Relaxed structures: I-42d SiO2(001) on R-3m CdCN2(01-12)

3 cells of SiO2(001) on 4 of CdCN2(01-12), with [1-10] along [2-1-10]; the film is strained by +2.3% and +1.8% in the plane and −1.3% along its normal. The learned potential PET-MAD placed the film on the substrate, for up to three pairs of terminations. DFT then relaxed up to 6 Å on each side of the interface, with the rest of the substrate held and the rest of the film rigid, and the same atoms of each slab alone.

The interface (28 C, 28 Cd, 56 N, 60 O and 30 Si atoms), relaxed in r2SCAN+rVV10:
202
Lattice="-7.0657 0 0 -3.5329 -10.5452 0 0 0 50.4" pbc="T T F"
N -8.829 -8.666 6.992
N -5.296 -8.666 6.992
N -5.296 -3.394 6.992
N -1.763 -3.394 6.992
C -8.829 -9.841 7.304
C -5.296 -9.841 7.304
C -5.296 -4.569 7.304
C -1.764 -4.569 7.304
Cd -7.062 -7.275 7.391
Cd -3.53 -7.275 7.391
Cd -7.062 -2.002 7.391
Cd -3.53 -2.002 7.391
N -8.83 -5.762 7.641
N -5.297 -5.762 7.641
N -5.297 -0.49 7.641
N -1.764 -0.49 7.641
N -7.067 -7.413 9.743
N -3.534 -7.413 9.743
N -7.067 -2.14 9.743
N -3.534 -2.14 9.743
Cd -8.833 -5.924 10.08
Cd -5.3 -5.924 10.08
Cd -5.3 -0.651 10.08
Cd -1.767 -0.651 10.08
C -7.066 -8.567 10.151
C -3.533 -8.567 10.151
C -7.066 -3.294 10.151
C -3.533 -3.294 10.151
N -7.065 -9.723 10.558
N -3.532 -9.723 10.558
N -7.065 -4.451 10.558
N -3.532 -4.451 10.558
N -8.832 -6.237 12.441
N -5.299 -6.237 12.441
N -5.299 -0.964 12.441
N -1.766 -0.964 12.441
Cd -7.066 -10.007 12.916
Cd -3.533 -10.007 12.916
C -8.832 -7.371 12.916
C -5.299 -7.371 12.916
Cd -7.066 -4.734 12.916
Cd -3.533 -4.734 12.916
C -5.299 -2.098 12.916
C -1.766 -2.098 12.916
N -8.832 -8.505 13.392
N -5.299 -8.505 13.392
N -5.299 -3.232 13.392
N -1.766 -3.232 13.392
N -7.066 -10.325 15.262
N -3.533 -10.325 15.262
N -7.066 -5.053 15.262
N -3.533 -5.053 15.262
Cd -8.832 -8.823 15.738
Cd -5.299 -8.823 15.738
C -7.066 -6.187 15.738
C -3.533 -6.187 15.738
Cd -5.299 -3.551 15.738
Cd -1.766 -3.551 15.738
C -7.066 -0.914 15.738
C -3.533 -0.914 15.738
N -7.066 -7.321 16.214
N -3.533 -7.321 16.214
N -7.066 -2.049 16.214
N -3.533 -2.049 16.214
N -8.832 -9.142 18.083
N -5.299 -9.142 18.083
N -5.299 -3.869 18.083
N -1.766 -3.869 18.083
C -8.832 -10.276 18.559
C -5.299 -10.276 18.559
Cd -7.066 -7.64 18.559
Cd -3.533 -7.64 18.559
C -5.299 -5.003 18.559
C -1.766 -5.003 18.559
Cd -7.066 -2.367 18.559
Cd -3.533 -2.367 18.559
N -8.832 -6.138 19.035
N -5.299 -6.138 19.035
N -5.299 -0.865 19.035
N -1.766 -0.865 19.035
N -7.171 -7.931 20.894
N -3.481 -7.926 20.874
N -7.037 -2.704 20.919
N -3.509 -2.683 20.938
C -3.501 -9.072 21.316
Cd -5.322 -6.418 21.302
C -7.078 -9.058 21.381
Cd -8.864 -6.406 21.366
C -7.115 -3.808 21.442
C -3.502 -3.825 21.406
Cd -1.737 -1.174 21.371
Cd -5.253 -1.144 21.365
N -3.517 -10.211 21.769
N -6.992 -10.183 21.862
N -3.503 -4.961 21.869
N -7.182 -4.926 21.962
N -5.361 -6.961 23.427
N -1.713 -1.658 23.701
N -5.307 -1.202 23.709
C -5.24 -8.072 23.93
C -5.208 -2.419 23.986
Cd -10.436 -10.359 24.182
Cd -7.033 -5.201 24.235
N -5.114 -3.598 24.169
Cd -3.343 -0.07 24.239
N -9.016 -6.462 24.336
Cd -3.91 -5.402 24.392
N -5.141 -9.171 24.464
C -1.37 -2.453 24.532
C -8.983 -7.564 24.854
N -8.967 -8.714 25.3
N -8.039 -3.291 25.367
O -5.711 -5.827 25.81
O -3.882 -0.131 26.3
Si -8.188 -9.392 26.761
Si -7.66 -2.911 27.021
Si -5.502 -5.174 27.235
O -7.139 -1.381 27.161
O -7.317 -8.152 27.343
O -3.898 -4.787 27.287
O -6.471 -3.883 27.492
O -9.386 -9.737 27.824
O -1.964 -3.056 27.869
O -5.856 -6.191 28.437
Si -6.461 -0.568 28.415
Si -2.939 -4.208 28.465
Si -6.555 -7.624 28.663
O -1.911 -5.316 29.031
O -5.378 -8.626 29.091
O -5.309 -1.465 29.109
O -0.528 -0.271 29.532
O -3.974 -3.705 29.592
O -7.665 -7.454 29.839
Si -4.781 -9.56 30.251
Si -8.373 -6.083 30.321
Si -4.789 -2.476 30.253
O -3.662 -8.809 31.14
O -7.261 -5.257 31.138
O -6.052 -2.959 31.138
O -6.034 -9.986 31.175
O -3.69 -1.786 31.194
O -2.578 -6.382 31.259
Si -3.124 -7.633 32.099
Si -6.657 -4.118 32.099
Si -3.124 -0.603 32.099
O -8.961 -8.165 33
O -4.357 -7.104 32.998
O -5.428 -4.65 33
O -7.89 -3.589 32.998
O -1.895 -1.135 33
O -4.357 -0.074 32.998
Si -8.422 -9.391 33.9
Si -4.889 -5.876 33.9
Si -1.357 -2.361 33.9
O -9.652 -9.919 34.803
O -7.189 -8.86 34.796
O -6.119 -6.404 34.803
O -3.656 -5.345 34.796
O -2.586 -2.889 34.803
O -7.189 -1.83 34.796
Si -6.657 -7.633 35.7
Si -3.124 -4.118 35.7
Si -6.657 -0.603 35.7
O -5.428 -8.165 36.602
O -7.889 -7.104 36.6
O -1.895 -4.65 36.602
O -4.357 -3.589 36.6
O -5.428 -1.135 36.602
O -0.824 -0.074 36.6
Si -4.889 -9.391 37.502
Si -8.422 -5.876 37.502
Si -4.889 -2.361 37.502
O -3.672 -8.808 38.386
O -7.205 -5.293 38.386
O -3.672 -1.778 38.386
O -6.045 -9.936 38.473
O -2.512 -6.421 38.473
O -6.045 -2.906 38.473
Si -3.281 -7.552 39.32
Si -6.814 -4.037 39.32
Si -3.281 -0.522 39.32
O -8.126 -10.358 39.925
O -4.593 -6.843 39.925
O -8.126 -3.328 39.925
O -9.42 -8.119 40.514
O -5.887 -4.604 40.514
O -2.354 -1.089 40.514
Si -8.801 -9.482 41.103
Si -5.268 -5.967 41.103
Si -1.735 -2.452 41.103
O -9.957 -10.418 41.749
O -6.425 -6.902 41.749
O -2.892 -3.387 41.749
O -7.705 -9.103 42.226
O -4.172 -5.588 42.226
O -7.705 -2.073 42.226
Si -6.377 -8.287 42.575
Si -2.845 -4.772 42.575
Si -6.377 -1.257 42.575
O -5.218 -8.796 43.401
O -8.751 -5.28 43.401
O -5.218 -1.766 43.401

The strained slab of I-42d SiO2(001) alone (60 O and 30 Si atoms), relaxed in r2SCAN+rVV10:
90
Lattice="-7.0657 0 0 -3.5329 -10.5452 0 0 0 32" pbc="T T F"
O -5.631 -6.143 7.029
Si -5.493 -5.354 8.315
O -6.445 -3.896 8.374
O -3.537 -0.699 8.611
O -3.976 -4.871 8.814
Si -7.537 -2.904 8.801
Si -7.668 -9.899 8.97
O -1.99 -3.166 9.052
O -7.061 -1.43 9.052
O -6.904 -8.525 9.177
O -9.229 -9.722 9.379
O -6.121 -5.985 9.723
Si -3.131 -4.057 9.874
Si -6.553 -0.327 10.137
Si -6.595 -7.381 10.293
O -4.348 -10.312 10.834
O -4.179 -3.197 10.756
O -2.134 -4.844 10.885
O -7.961 -7.179 11.144
O -5.571 -1.006 11.216
O -5.446 -7.951 11.278
Si -8.529 -5.882 11.916
Si -4.858 -2.29 11.891
Si -4.892 -9.287 11.958
O -6.032 -3.005 12.743
O -6.094 -9.972 12.79
O -7.316 -5.251 12.786
O -3.635 -8.9 12.889
O -2.654 -6.371 12.88
O -3.665 -1.831 12.866
Si -3.123 -7.632 13.742
Si -6.656 -4.117 13.742
Si -3.123 -0.601 13.742
O -8.961 -8.164 14.643
O -4.356 -7.103 14.641
O -5.428 -4.649 14.643
O -7.889 -3.588 14.641
O -1.895 -1.133 14.643
O -4.356 -0.073 14.641
Si -8.422 -9.39 15.543
Si -4.889 -5.875 15.543
Si -1.356 -2.36 15.543
O -9.651 -9.918 16.447
O -7.189 -8.858 16.439
O -6.118 -6.403 16.447
O -3.656 -5.343 16.439
O -2.586 -2.888 16.447
O -7.189 -1.828 16.439
Si -6.656 -7.632 17.344
Si -3.123 -4.117 17.344
Si -6.656 -0.601 17.344
O -5.428 -8.164 18.245
O -7.889 -7.103 18.243
O -1.895 -4.649 18.245
O -4.356 -3.588 18.243
O -5.428 -1.133 18.245
O -0.823 -0.073 18.243
Si -4.889 -9.39 19.145
Si -8.422 -5.875 19.145
Si -4.889 -2.36 19.145
O -3.671 -8.806 20.029
O -7.204 -5.291 20.029
O -3.671 -1.776 20.029
O -6.045 -9.935 20.116
O -2.512 -6.42 20.116
O -6.045 -2.905 20.116
Si -3.281 -7.551 20.963
Si -6.814 -4.036 20.963
Si -3.281 -0.521 20.963
O -8.126 -10.357 21.568
O -4.593 -6.842 21.568
O -8.126 -3.326 21.568
O -9.419 -8.117 22.157
O -5.886 -4.602 22.157
O -2.354 -1.087 22.157
Si -8.801 -9.481 22.746
Si -5.268 -5.966 22.746
Si -1.735 -2.45 22.746
O -9.957 -10.416 23.392
O -6.424 -6.901 23.392
O -2.891 -3.386 23.392
O -7.705 -9.102 23.869
O -4.172 -5.587 23.869
O -7.705 -2.072 23.869
Si -6.377 -8.286 24.218
Si -2.844 -4.771 24.218
Si -6.377 -1.256 24.218
O -5.218 -8.794 25.044
O -8.75 -5.279 25.044
O -5.218 -1.764 25.044
